Relaxed structures from a DFT study of the reaction O-H* + Hf(NMe2)4 → O-Hf(NMe2)3* + HNMe2 (first ligand exchange) on amorphous InGaZnO4 with 6.9 OH per nm²

They can include metastable forms and reference structures, such as a clean host or a free molecule. Learned potentials proposed many of the starting structures, and made any amorphous part.

A slab (Ga12H14In12O55Zn12), relaxed in r2SCAN+rVV10 with the first 49 atoms held:
105
Lattice="10.829 0 0 0.3179 10.7511 0 0 0 32.5" pbc="T T F"
H 6.159 1.301 6.038
H 9.985 6.903 6
O 6.706 1.677 6.732
H 1.831 8.44 6.737
O 10.09 6.826 6.95
O 8.868 9.608 7.05
H 6.772 5.285 7.134
O 2.513 8.651 7.381
H 3.297 10.146 7.561
Zn 3.717 7.121 7.902
Zn 6.086 3.032 8.03
O 6.423 4.947 7.963
O 2.601 5.678 8.016
In 7.698 0.346 8.124
Zn 0.766 6.134 8.088
Ga 9.493 8.29 8.071
O 3.888 10.652 8.162
O 5.386 7.717 8.442
O 4.489 2.702 9.114
O 0.259 7.92 9.051
O 1.716 3.176 9.243
Zn 1.709 9.127 9.236
Ga 4.83 9.322 9.173
O 7.258 2.042 9.269
In 2.622 1.39 9.402
H 9.552 5.044 9.396
O 10.501 5.272 9.447
O 6.345 10.305 9.376
O 8.415 7.617 9.45
In 3.377 4.463 9.578
In 6.727 6.307 9.645
O 9.246 10.389 9.787
O 0.994 0.127 9.881
O 3.435 8.629 10.243
In 5.629 1.426 10.6
O 8.09 4.944 10.619
O 4.987 5.459 10.582
Ga 10.218 0.599 10.681
O 9.913 2.411 10.734
Zn 8.079 2.971 10.749
In 10.23 7.105 10.838
In 7.68 9.351 10.783
In 0.573 3.853 10.89
O 3.678 0.929 11.12
O 2.184 5.177 11.183
Zn 4.381 7.154 11.381
O 6.287 7.765 11.385
O 6.467 2.804 11.964
Zn 2.419 8.977 11.968
O 0.566 8.504 11.879
O 6.586 0.078 11.97
O 1.538 2.359 12.115
O 10.4 5.537 12.213
Zn 5.675 4.578 12.291
Ga 8.679 4.978 12.436
O 8.771 8.32 12.434
O 9.962 0.343 12.521
Ga 2.892 1.193 12.862
O 3.295 7.318 12.902
Ga 7.124 7.546 13.088
Ga 10.279 9.336 13.079
O 8.907 3.296 13.191
O 7.184 5.717 13.214
In 2.3 5.432 13.278
O 3.043 10.109 13.325
In 10.751 2.176 13.441
In 6.53 1.258 13.597
O 4.258 4.61 13.656
O 4.443 1.652 13.882
Zn 4.096 8.613 14.147
O 5.997 8.493 14.176
O 1.632 1.341 14.452
O 0.959 4.068 14.527
Ga 4.73 3.245 14.76
O 1.319 6.592 14.832
O 10.811 9.622 14.821
O 6.595 2.936 15.012
Ga 8.396 3.347 14.995
O 7.422 0.038 15.063
Zn 1.892 10.298 15.183
H 1.856 7.279 15.283
O 9.735 2.106 15.437
O 8.367 7.912 15.415
O 9.11 4.923 15.544
Ga 7.023 9.175 15.556
Zn 9.224 0.305 15.727
Ga 0.195 5.356 15.746
O 2.911 8.69 15.732
In 1.498 2.569 16.089
Zn 10.268 8.411 16.217
O 3.619 3.182 16.272
Ga 8.453 6.384 16.475
H 3.385 8.761 16.568
H 3.707 3.937 16.865
O 10.275 6.675 16.938
O 1.414 0.682 17.01
O 6.064 9.055 17.094
O 0.959 4.287 17.185
O 9.948 10.029 17.341
H 0.643 0.434 17.537
O 7.042 6.094 17.526
H 5.973 9.891 17.557
H 6.569 6.928 17.657
H 0.482 4.333 18.018
H 9.294 9.952 18.04

A slab (C8Ga12H38HfIn12N4O55Zn12), relaxed in r2SCAN+rVV10 with the first 49 atoms held:
142
Lattice="10.829 0 0 0.3179 10.7511 0 0 0 32.5" pbc="T T F"
H 6.159 1.301 6.038
H 9.985 6.903 6
O 6.706 1.677 6.732
H 1.831 8.44 6.737
O 10.09 6.826 6.95
O 8.868 9.608 7.05
H 6.772 5.285 7.134
O 2.513 8.651 7.381
H 3.297 10.146 7.561
Zn 3.717 7.121 7.902
Zn 6.086 3.032 8.03
O 6.423 4.947 7.963
O 2.601 5.678 8.016
In 7.698 0.346 8.124
Zn 0.766 6.134 8.088
Ga 9.493 8.29 8.071
O 3.888 10.652 8.162
O 5.386 7.717 8.442
O 4.489 2.702 9.114
O 0.259 7.92 9.051
O 1.716 3.176 9.243
Zn 1.709 9.127 9.236
Ga 4.83 9.322 9.173
O 7.258 2.042 9.269
In 2.622 1.39 9.402
H 9.552 5.044 9.396
O 10.501 5.272 9.447
O 6.345 10.305 9.376
O 8.415 7.617 9.45
In 3.377 4.463 9.578
In 6.727 6.307 9.645
O 9.246 10.389 9.787
O 0.994 0.127 9.881
O 3.435 8.629 10.243
In 5.629 1.426 10.6
O 8.09 4.944 10.619
O 4.987 5.459 10.582
Ga 10.218 0.599 10.681
O 9.913 2.411 10.734
Zn 8.079 2.971 10.749
In 10.23 7.105 10.838
In 7.68 9.351 10.783
In 0.573 3.853 10.89
O 3.678 0.929 11.12
O 2.184 5.177 11.183
Zn 4.381 7.154 11.381
O 6.287 7.765 11.385
O 6.467 2.804 11.964
Zn 2.419 8.977 11.968
O 0.552 8.516 11.885
O 6.564 0.061 11.977
O 1.538 2.332 12.102
O 10.393 5.542 12.198
Zn 5.671 4.563 12.285
Ga 8.677 4.986 12.43
O 9.966 0.335 12.531
O 8.752 8.32 12.491
Ga 2.889 1.198 12.881
O 3.319 7.33 12.908
Ga 7.09 7.544 13.055
Ga 10.285 9.332 13.12
O 8.912 3.31 13.183
O 7.178 5.719 13.209
In 2.328 5.428 13.258
O 3.032 10.12 13.326
In 10.757 2.177 13.438
In 6.524 1.23 13.614
O 4.293 4.637 13.683
O 4.443 1.676 13.897
Zn 4.085 8.637 14.17
O 6.004 8.364 14.264
O 0.948 4.072 14.421
O 1.612 1.358 14.497
O 1.224 6.623 14.66
Ga 4.757 3.263 14.795
O 10.738 9.564 14.895
O 6.622 2.884 15.015
Ga 8.402 3.392 14.979
O 7.74 10.696 15.036
H 1.698 7.313 15.158
Zn 1.843 10.319 15.245
O 9.707 2.125 15.436
H 5.88 5.979 15.396
O 9.066 5.045 15.476
Ga 10.986 5.358 15.618
Zn 9.202 0.311 15.723
Ga 6.915 9.177 15.668
O 2.913 8.739 15.754
O 8.215 7.908 16.02
In 1.407 2.636 16.121
O 3.589 3.27 16.275
O 6.188 5.652 16.251
Zn 10.114 8.407 16.402
Ga 7.94 6.148 16.497
H 3.492 8.907 16.512
H 3.694 4.115 16.73
O 5.64 9.455 16.939
O 1.387 0.723 17.038
H 2.688 6.185 17.033
O 10.694 6.716 16.984
O 0.623 4.266 17.132
H 5.546 10.391 17.137
O 9.898 10.116 17.405
H 0.627 0.492 17.59
H 8.041 3.615 18.022
H 4.164 5.886 17.995
C 3.12 6.22 18.034
H 9.211 10.113 18.077
H 10.106 2.506 18.288
N 8.36 5.685 18.354
H 3.116 7.26 18.359
H 6.577 4.512 18.452
C 7.651 4.422 18.648
H 1.168 8.344 18.646
H 2.348 4.449 18.667
Hf 10.724 5.545 18.689
H 6.692 6.891 18.936
N 2.302 5.42 18.965
H 8.276 7.691 19.026
C 7.751 6.748 19.184
C 10.214 2.505 19.375
H 0.181 1.788 19.635
H 7.806 4.135 19.693
C 0.794 8.359 19.672
H 9.279 2.107 19.803
H 11.009 9.267 19.775
N 10.512 3.833 19.872
N 10.856 7.166 19.968
H 7.817 6.494 20.247
C 2.825 5.504 20.335
H 1.656 8.487 20.349
H 3.898 5.289 20.371
H 2.651 6.507 20.721
H 2.296 4.791 20.966
C 10.603 3.788 21.318
C 10.273 7.273 21.287
H 9.637 8.169 21.372
H 9.647 6.41 21.521
H 0.502 3.029 21.648
H 10.921 4.746 21.732
H 9.641 3.523 21.789
H 11.04 7.35 22.076

A slab (C8Ga12H38HfIn12N4O55Zn12), relaxed in r2SCAN+rVV10 with the first 49 atoms held:
142
Lattice="10.829 0 0 0.3179 10.7511 0 0 0 32.5" pbc="T T F"
H 6.159 1.301 6.038
H 9.985 6.903 6
O 6.706 1.677 6.732
H 1.831 8.44 6.737
O 10.09 6.826 6.95
O 8.868 9.608 7.05
H 6.772 5.285 7.134
O 2.513 8.651 7.381
H 3.297 10.146 7.561
Zn 3.717 7.121 7.902
Zn 6.086 3.032 8.03
O 6.423 4.947 7.963
O 2.601 5.678 8.016
In 7.698 0.346 8.124
Zn 0.766 6.134 8.088
Ga 9.493 8.29 8.071
O 3.888 10.652 8.162
O 5.386 7.717 8.442
O 4.489 2.702 9.114
O 0.259 7.92 9.051
O 1.716 3.176 9.243
Zn 1.709 9.127 9.236
Ga 4.83 9.322 9.173
O 7.258 2.042 9.269
In 2.622 1.39 9.402
H 9.552 5.044 9.396
O 10.501 5.272 9.447
O 6.345 10.305 9.376
O 8.415 7.617 9.45
In 3.377 4.463 9.578
In 6.727 6.307 9.645
O 9.246 10.389 9.787
O 0.994 0.127 9.881
O 3.435 8.629 10.243
In 5.629 1.426 10.6
O 8.09 4.944 10.619
O 4.987 5.459 10.582
Ga 10.218 0.599 10.681
O 9.913 2.411 10.734
Zn 8.079 2.971 10.749
In 10.23 7.105 10.838
In 7.68 9.351 10.783
In 0.573 3.853 10.89
O 3.678 0.929 11.12
O 2.184 5.177 11.183
Zn 4.381 7.154 11.381
O 6.287 7.765 11.385
O 6.467 2.804 11.964
Zn 2.419 8.977 11.968
O 0.556 8.512 11.885
O 6.573 0.066 11.981
O 1.534 2.332 12.1
O 10.394 5.542 12.199
Zn 5.673 4.561 12.287
Ga 8.677 4.989 12.43
O 9.965 0.333 12.53
O 8.756 8.319 12.484
Ga 2.882 1.197 12.876
O 3.323 7.333 12.912
Ga 7.095 7.548 13.054
Ga 10.289 9.33 13.117
O 8.912 3.311 13.177
O 7.179 5.723 13.215
In 2.329 5.43 13.257
O 3.025 10.122 13.323
In 10.753 2.174 13.439
In 6.51 1.221 13.626
O 4.293 4.641 13.684
O 4.434 1.67 13.892
O 6.011 8.397 14.242
Zn 4.09 8.648 14.166
O 0.949 4.073 14.425
O 1.613 1.364 14.495
O 1.228 6.624 14.66
Ga 4.737 3.254 14.788
O 10.74 9.575 14.89
O 6.609 2.906 15.004
Ga 8.397 3.384 14.97
O 7.692 10.702 15.088
H 1.7 7.313 15.158
Zn 1.836 10.326 15.242
O 9.69 2.112 15.427
H 5.897 6.017 15.428
O 9.071 5.033 15.469
Ga 0.161 5.352 15.62
Zn 9.177 0.303 15.73
Ga 6.93 9.144 15.682
O 2.945 8.778 15.768
O 8.278 7.891 15.947
In 1.404 2.63 16.126
O 3.572 3.282 16.266
O 6.189 5.789 16.32
Zn 10.15 8.407 16.397
Ga 7.985 6.158 16.494
H 3.521 9.009 16.511
H 3.666 4.134 16.709
O 1.35 0.719 17.033
H 2.682 6.187 17.007
O 10.712 6.711 16.983
O 0.622 4.258 17.141
O 5.729 9.201 17.052
H 5.638 8.288 17.352
O 9.883 10.107 17.407
H 0.589 0.49 17.583
H 8.207 3.558 17.906
H 4.171 5.907 17.956
C 3.126 6.237 18.002
H 9.177 10.085 18.059
H 6.676 4.353 18.313
N 8.393 5.627 18.339
H 3.111 7.282 18.312
H 10.189 2.482 18.376
C 7.745 4.314 18.548
H 1.178 8.353 18.62
H 2.378 4.468 18.67
Hf 10.745 5.544 18.697
N 2.323 5.444 18.952
H 6.655 6.668 19.009
H 8.177 7.59 19.104
C 7.73 6.602 19.227
C 10.315 2.508 19.46
H 7.877 3.989 19.584
C 0.8 8.379 19.645
H 0.311 1.826 19.721
H 11.016 9.287 19.738
H 9.401 2.088 19.912
N 10.575 3.858 19.923
N 10.861 7.188 19.95
C 2.854 5.556 20.318
H 7.834 6.306 20.276
H 1.66 8.51 20.323
H 3.931 5.359 20.352
H 2.668 6.562 20.691
H 2.34 4.845 20.962
C 10.275 7.309 21.267
H 9.631 8.201 21.338
C 10.69 3.844 21.368
H 9.657 6.444 21.514
H 0.619 3.116 21.702
H 0.154 4.819 21.759
H 9.745 3.555 21.859
H 11.04 7.405 22.056

A slab (C8Ga12H38HfIn12N4O55Zn12), relaxed in r2SCAN+rVV10 with the first 49 atoms held:
142
Lattice="10.829 0 0 0.3179 10.7511 0 0 0 32.5" pbc="T T F"
H 6.159 1.301 6.038
H 9.985 6.903 6
O 6.706 1.677 6.732
H 1.832 8.44 6.737
O 10.09 6.826 6.95
O 8.868 9.608 7.05
H 6.772 5.285 7.134
O 2.513 8.651 7.381
H 3.297 10.146 7.561
Zn 3.717 7.121 7.902
Zn 6.086 3.032 8.03
O 6.423 4.947 7.963
O 2.601 5.678 8.016
In 7.698 0.346 8.124
Zn 0.766 6.134 8.088
Ga 9.493 8.29 8.071
O 3.888 10.652 8.162
O 5.386 7.717 8.442
O 4.489 2.702 9.114
O 0.259 7.92 9.051
O 1.716 3.176 9.243
Zn 1.709 9.127 9.236
Ga 4.83 9.322 9.173
O 7.258 2.042 9.269
In 2.622 1.39 9.402
H 9.552 5.044 9.396
O 10.501 5.272 9.447
O 6.345 10.305 9.376
O 8.415 7.617 9.45
In 3.377 4.463 9.578
In 6.727 6.307 9.645
O 9.246 10.39 9.787
O 0.994 0.127 9.881
O 3.435 8.628 10.243
In 5.629 1.426 10.6
O 8.09 4.944 10.619
O 4.987 5.459 10.582
Ga 10.218 0.599 10.681
O 9.913 2.411 10.734
Zn 8.079 2.971 10.749
In 10.23 7.105 10.838
In 7.68 9.351 10.783
In 0.573 3.853 10.89
O 3.678 0.929 11.12
O 2.184 5.177 11.183
Zn 4.381 7.154 11.381
O 6.286 7.765 11.385
O 6.467 2.804 11.964
Zn 2.419 8.978 11.968
O 0.581 8.484 11.885
O 6.613 0.09 11.976
O 1.521 2.354 12.117
O 10.367 5.492 12.208
Zn 5.695 4.584 12.278
O 8.787 8.324 12.411
O 9.974 0.348 12.527
Ga 8.669 4.88 12.518
Ga 2.908 1.204 12.852
O 3.345 7.325 12.928
Ga 7.149 7.541 13.067
Ga 10.291 9.34 13.066
In 2.341 5.422 13.248
O 7.18 5.719 13.229
O 3.069 10.106 13.317
O 8.844 3.225 13.374
In 10.738 2.22 13.472
In 6.668 1.35 13.56
O 4.243 4.533 13.58
O 4.495 1.583 13.84
Zn 4.164 8.657 14.117
O 6.068 8.495 14.233
O 1.658 1.358 14.438
O 1.066 4.072 14.509
Ga 4.706 3.179 14.707
O 1.317 6.648 14.737
O 10.894 9.64 14.791
O 7.562 0.091 15.013
O 6.567 2.984 14.976
Zn 1.96 10.325 15.139
H 1.885 7.32 15.174
O 8.534 7.96 15.281
Ga 8.387 3.328 15.379
O 9.243 4.986 15.4
Ga 7.205 9.225 15.495
O 9.879 2.134 15.554
Zn 9.376 0.31 15.703
Ga 0.313 5.355 15.689
H 5.428 5.588 15.711
O 2.922 8.7 15.703
H 3.724 6.039 15.806
In 1.574 2.561 16.093
Zn 10.488 8.429 16.21
O 3.67 3.133 16.252
C 4.681 6.078 16.342
Ga 8.666 6.457 16.293
H 4.977 7.133 16.423
H 3.274 8.707 16.598
H 3.853 3.898 16.859
O 10.421 6.695 16.929
O 1.521 0.672 17.028
H 6.521 1.684 17.116
O 1.094 4.332 17.144
O 6.659 8.969 17.232
O 10.06 10.003 17.339
H 0.737 0.426 17.539
H 8.201 1.234 17.477
N 7.813 3.323 17.484
O 7.309 6.266 17.498
N 4.571 5.45 17.649
H 6.923 7.16 17.635
H 6.148 9.678 17.632
C 7.388 1.925 17.729
H 0.682 4.436 18.005
H 2.609 6.177 17.986
H 9.332 9.858 17.951
H 9.794 2.837 18.077
H 9.387 4.565 18.184
C 9.001 3.553 18.328
Hf 6.251 4.618 18.527
C 3.597 6.162 18.466
H 3.905 7.207 18.635
H 3.192 3.437 18.742
H 7.151 1.748 18.782
H 3.66 1.762 19.057
C 3.742 2.795 19.429
H 8.776 3.427 19.399
H 3.491 5.686 19.444
N 5.117 3.23 19.557
H 8.665 6.283 19.569
N 6.783 5.592 20.243
H 3.228 2.828 20.403
C 8.015 6.333 20.442
H 5.772 1.435 20.488
H 7.816 7.397 20.642
C 5.74 2.523 20.661
H 6.766 2.866 20.828
H 5.035 5.125 21.313
H 8.576 5.944 21.305
C 5.963 5.682 21.437
H 5.189 2.678 21.602
H 5.708 6.728 21.664
H 6.488 5.283 22.318

A slab (C6Ga12H31HfIn12N3O55Zn12), relaxed in r2SCAN+rVV10 with the first 49 atoms held:
132
Lattice="10.829 0 0 0.3179 10.7511 0 0 0 32.5" pbc="T T F"
H 6.159 1.301 6.038
H 9.985 6.903 6
O 6.706 1.677 6.732
H 1.831 8.44 6.737
O 10.09 6.826 6.95
O 8.868 9.608 7.05
H 6.772 5.285 7.134
O 2.513 8.651 7.381
H 3.297 10.146 7.561
Zn 3.717 7.121 7.902
Zn 6.086 3.032 8.03
O 6.423 4.947 7.963
O 2.601 5.678 8.016
In 7.698 0.346 8.124
Zn 0.766 6.134 8.088
Ga 9.493 8.29 8.071
O 3.888 10.652 8.162
O 5.386 7.717 8.442
O 4.489 2.702 9.114
O 0.259 7.92 9.051
O 1.716 3.176 9.243
Zn 1.709 9.127 9.236
Ga 4.83 9.322 9.173
O 7.258 2.042 9.269
In 2.622 1.39 9.402
H 9.552 5.044 9.396
O 10.501 5.272 9.447
O 6.345 10.305 9.376
O 8.415 7.617 9.45
In 3.377 4.463 9.578
In 6.727 6.307 9.645
O 9.246 10.389 9.787
O 0.994 0.127 9.881
O 3.435 8.629 10.243
In 5.629 1.426 10.6
O 8.09 4.944 10.619
O 4.987 5.459 10.582
Ga 10.218 0.599 10.681
O 9.913 2.411 10.734
Zn 8.079 2.971 10.749
In 10.23 7.105 10.838
In 7.68 9.351 10.783
In 0.573 3.853 10.89
O 3.678 0.929 11.12
O 2.184 5.177 11.183
Zn 4.381 7.154 11.381
O 6.287 7.765 11.385
O 6.467 2.804 11.964
Zn 2.419 8.977 11.968
O 0.563 8.507 11.88
O 6.584 0.075 11.974
O 1.533 2.363 12.119
O 10.397 5.542 12.212
Zn 5.676 4.569 12.289
Ga 8.677 4.979 12.436
O 9.957 0.342 12.52
O 8.767 8.319 12.456
Ga 2.885 1.19 12.861
O 3.302 7.318 12.898
Ga 7.116 7.545 13.062
Ga 10.284 9.338 13.088
O 8.907 3.319 13.216
O 7.187 5.721 13.228
In 2.318 5.42 13.281
O 3.06 10.105 13.316
In 10.744 2.179 13.451
In 6.521 1.24 13.614
O 4.29 4.635 13.684
O 4.437 1.663 13.869
Zn 4.104 8.612 14.145
O 6.011 8.441 14.195
O 1.623 1.32 14.443
O 0.939 4.045 14.532
Ga 4.732 3.239 14.769
O 10.798 9.608 14.834
O 1.394 6.537 14.85
O 6.594 2.92 15.016
Ga 8.394 3.35 15.023
O 7.374 0.004 15.092
Zn 1.883 10.284 15.188
H 1.899 7.251 15.293
O 9.71 2.072 15.425
H 6.072 6.069 15.626
Ga 6.971 9.153 15.618
Zn 9.188 0.274 15.723
O 9.099 4.884 15.681
O 8.377 7.964 15.688
O 2.919 8.691 15.718
Ga 0.207 5.341 15.763
In 1.499 2.535 16.089
O 3.606 3.182 16.261
Zn 10.278 8.42 16.284
O 6.446 6.036 16.515
H 3.406 8.801 16.543
Ga 8.429 6.345 16.631
H 3.67 3.953 16.839
O 10.371 6.665 16.92
O 1.415 0.652 17.011
O 5.876 8.985 17.053
O 0.942 4.226 17.204
O 10.01 10.089 17.374
H 0.612 0.401 17.492
H 0.417 4.231 18.009
H 9.362 10.061 18.083
Hf 5.894 7.414 18.173
H 2.024 7.138 18.294
H 7.076 4.45 18.353
H 2.952 4.821 18.427
N 7.895 6.393 18.546
H 4.714 4.613 18.617
N 4.062 6.613 18.576
H 3.106 8.482 18.724
C 3.854 5.225 18.913
C 2.901 7.421 18.896
C 7.711 5.017 19.036
H 8.673 4.494 19.119
H 8.977 8.118 19.093
H 6.919 10.184 19.122
H 9.811 6.605 19.432
C 8.83 7.092 19.433
N 6.073 8.456 19.947
H 7.254 5.014 20.035
H 3.708 5.074 19.996
H 2.622 7.32 19.957
C 6.73 9.734 20.1
H 8.436 7.129 20.452
H 7.689 9.656 20.645
H 6.105 10.439 20.67
H 5.177 6.958 21.112
C 5.712 7.905 21.233
H 5.056 8.587 21.795
H 6.59 7.715 21.876

A slab (C6Ga12H31HfIn12N3O55Zn12), relaxed in r2SCAN+rVV10 with the first 49 atoms held:
132
Lattice="10.829 0 0 0.3179 10.7511 0 0 0 32.5" pbc="T T F"
H 6.159 1.301 6.038
H 9.985 6.903 6
O 6.706 1.677 6.732
H 1.831 8.44 6.737
O 10.09 6.826 6.95
O 8.868 9.608 7.05
H 6.772 5.285 7.134
O 2.513 8.651 7.381
H 3.297 10.146 7.561
Zn 3.717 7.121 7.902
Zn 6.086 3.032 8.03
O 6.423 4.947 7.963
O 2.601 5.678 8.016
In 7.698 0.346 8.124
Zn 0.766 6.134 8.088
Ga 9.493 8.29 8.071
O 3.888 10.652 8.162
O 5.386 7.717 8.442
O 4.489 2.702 9.114
O 0.259 7.92 9.051
O 1.716 3.176 9.243
Zn 1.709 9.127 9.236
Ga 4.83 9.322 9.173
O 7.258 2.042 9.269
In 2.622 1.39 9.402
H 9.552 5.044 9.396
O 10.501 5.272 9.447
O 6.345 10.305 9.376
O 8.415 7.617 9.45
In 3.377 4.463 9.578
In 6.727 6.307 9.645
O 9.246 10.389 9.787
O 0.994 0.127 9.881
O 3.435 8.629 10.243
In 5.629 1.426 10.6
O 8.09 4.944 10.619
O 4.987 5.459 10.582
Ga 10.218 0.599 10.681
O 9.913 2.411 10.734
Zn 8.079 2.971 10.749
In 10.23 7.105 10.838
In 7.68 9.351 10.783
In 0.573 3.853 10.89
O 3.678 0.929 11.12
O 2.184 5.177 11.183
Zn 4.381 7.154 11.381
O 6.287 7.765 11.385
O 6.467 2.804 11.964
Zn 2.419 8.977 11.968
O 0.564 8.508 11.877
O 6.575 0.072 11.969
O 1.541 2.365 12.116
O 10.392 5.537 12.211
Zn 5.671 4.571 12.296
Ga 8.673 4.974 12.439
O 8.769 8.318 12.447
O 9.959 0.345 12.519
Ga 2.892 1.185 12.863
O 3.306 7.314 12.901
Ga 7.122 7.543 13.067
Ga 10.281 9.34 13.084
O 8.898 3.313 13.229
O 7.182 5.718 13.224
In 2.319 5.412 13.28
O 3.078 10.096 13.32
In 10.748 2.185 13.441
In 6.543 1.261 13.595
O 4.284 4.619 13.689
O 4.449 1.649 13.867
Zn 4.124 8.607 14.142
O 6.029 8.437 14.225
O 1.623 1.308 14.434
O 0.92 4.036 14.525
Ga 4.721 3.22 14.777
O 10.833 9.602 14.819
O 1.403 6.508 14.858
O 7.484 0.012 14.989
O 6.59 2.917 15.031
Ga 8.394 3.345 15.039
Zn 1.914 10.268 15.182
H 1.898 7.252 15.267
O 9.746 2.092 15.439
O 8.429 7.935 15.59
Ga 7.076 9.189 15.569
Zn 9.26 0.283 15.711
O 9.072 4.884 15.709
H 6.031 6.219 15.695
O 2.911 8.644 15.699
Ga 0.193 5.326 15.763
In 1.456 2.509 16.086
Zn 10.31 8.402 16.246
O 3.568 3.166 16.252
O 6.426 6.182 16.575
Ga 8.43 6.373 16.636
H 3.316 8.623 16.574
H 3.586 3.974 16.78
O 10.381 6.661 16.918
O 1.41 0.62 17
O 6.148 9.194 17.117
O 0.892 4.188 17.205
O 10 10.059 17.357
H 0.622 0.354 17.498
H 2.829 5.49 17.724
H 0.352 4.184 18
H 9.314 10.032 18.029
H 4.511 5.012 18.129
Hf 5.996 7.632 18.217
H 2.083 7.769 18.335
H 6.956 4.603 18.412
C 3.662 5.639 18.429
N 4.061 7.023 18.493
N 7.93 6.478 18.562
C 2.982 7.867 18.966
H 3.286 8.917 18.971
C 7.636 5.133 19.082
H 9.138 8.127 19.093
H 8.553 4.535 19.181
H 7.105 10.32 19.291
H 3.309 5.261 19.403
H 9.86 6.562 19.441
C 8.916 7.117 19.44
H 2.681 7.605 19.992
N 6.186 8.591 20.031
H 7.182 5.189 20.08
C 6.895 9.832 20.246
H 8.528 7.186 20.461
H 7.849 9.686 20.785
H 6.299 10.534 20.85
H 5.199 7.09 21.116
C 5.782 8 21.287
H 6.641 7.735 21.927
H 5.154 8.689 21.873

A slab (C6Ga12H31HfIn12N3O55Zn12), relaxed in r2SCAN+rVV10 with the first 49 atoms held:
132
Lattice="10.829 0 0 0.3179 10.7511 0 0 0 32.5" pbc="T T F"
H 6.159 1.301 6.038
H 9.985 6.903 6
O 6.706 1.677 6.732
H 1.831 8.44 6.737
O 10.09 6.826 6.95
O 8.868 9.608 7.05
H 6.772 5.285 7.134
O 2.513 8.651 7.381
H 3.297 10.146 7.561
Zn 3.717 7.121 7.902
Zn 6.086 3.032 8.03
O 6.423 4.947 7.963
O 2.601 5.678 8.016
In 7.698 0.346 8.124
Zn 0.766 6.134 8.088
Ga 9.493 8.29 8.071
O 3.888 10.652 8.162
O 5.386 7.717 8.442
O 4.489 2.702 9.114
O 0.259 7.92 9.051
O 1.716 3.176 9.243
Zn 1.709 9.127 9.236
Ga 4.83 9.322 9.173
O 7.258 2.042 9.269
In 2.622 1.39 9.402
H 9.552 5.044 9.396
O 10.501 5.272 9.447
O 6.345 10.305 9.376
O 8.415 7.617 9.45
In 3.377 4.463 9.578
In 6.727 6.307 9.645
O 9.246 10.389 9.787
O 0.994 0.127 9.881
O 3.435 8.629 10.243
In 5.629 1.426 10.6
O 8.09 4.944 10.619
O 4.987 5.459 10.582
Ga 10.218 0.599 10.681
O 9.913 2.411 10.734
Zn 8.079 2.971 10.749
In 10.23 7.105 10.838
In 7.68 9.351 10.783
In 0.573 3.853 10.89
O 3.678 0.929 11.12
O 2.184 5.177 11.183
Zn 4.381 7.154 11.381
O 6.287 7.765 11.385
O 6.467 2.804 11.964
Zn 2.419 8.977 11.968
O 0.566 8.51 11.87
O 6.566 0.069 11.966
O 1.545 2.366 12.122
O 10.388 5.53 12.207
Zn 5.661 4.573 12.304
Ga 8.667 4.972 12.439
O 8.773 8.322 12.435
O 9.963 0.346 12.519
Ga 2.895 1.183 12.865
O 3.314 7.31 12.904
Ga 7.131 7.549 13.079
Ga 10.286 9.339 13.082
O 8.898 3.305 13.227
O 7.174 5.719 13.221
In 2.307 5.418 13.274
O 3.078 10.097 13.319
In 10.753 2.179 13.44
In 6.547 1.272 13.582
O 4.275 4.618 13.709
O 4.453 1.649 13.864
Zn 4.122 8.61 14.143
O 6.031 8.451 14.247
O 1.63 1.307 14.448
O 0.94 4.046 14.526
O 1.277 6.575 14.745
Ga 4.714 3.213 14.789
O 10.851 9.614 14.812
O 7.54 0.023 14.931
O 6.587 2.914 15.04
Ga 8.39 3.337 15.033
H 1.815 7.285 15.164
Zn 1.934 10.267 15.207
O 8.453 7.886 15.439
O 9.763 2.113 15.451
Ga 7.157 9.203 15.529
H 5.997 6.301 15.627
Zn 9.301 0.297 15.708
O 9.06 4.888 15.68
Ga 0.173 5.336 15.731
O 2.904 8.628 15.686
In 1.44 2.518 16.091
Zn 10.312 8.388 16.198
O 3.578 3.108 16.278
O 6.379 6.25 16.512
Ga 8.415 6.388 16.576
H 3.311 8.451 16.559
H 3.86 5.798 16.671
H 3.648 3.856 16.882
O 10.363 6.662 16.904
O 1.368 0.629 17.011
O 0.885 4.209 17.187
H 2.279 6.364 17.224
O 6.475 9.252 17.206
O 9.902 10.01 17.337
H 0.603 0.37 17.542
C 3.304 6.15 17.546
H 9.118 9.947 17.894
H 0.359 4.226 17.991
N 3.931 7.332 18.099
Hf 5.993 7.671 18.157
H 6.872 4.599 18.285
H 3.221 5.329 18.282
N 7.888 6.446 18.497
H 2.073 8.262 18.52
C 7.599 5.074 18.947
H 8.507 4.454 18.953
C 3.011 7.984 19.026
H 9.084 8.076 19.109
H 9.816 6.502 19.386
C 8.867 7.049 19.407
H 3.458 8.888 19.439
H 6.913 10.23 19.714
H 2.737 7.323 19.864
H 7.204 5.078 19.97
N 6.063 8.355 20.086
H 8.474 7.064 20.428
C 6.641 9.592 20.558
H 5.177 6.591 20.809
C 5.639 7.513 21.181
H 7.542 9.423 21.171
H 5.93 10.152 21.186
H 6.474 7.226 21.841
H 4.889 8.015 21.812
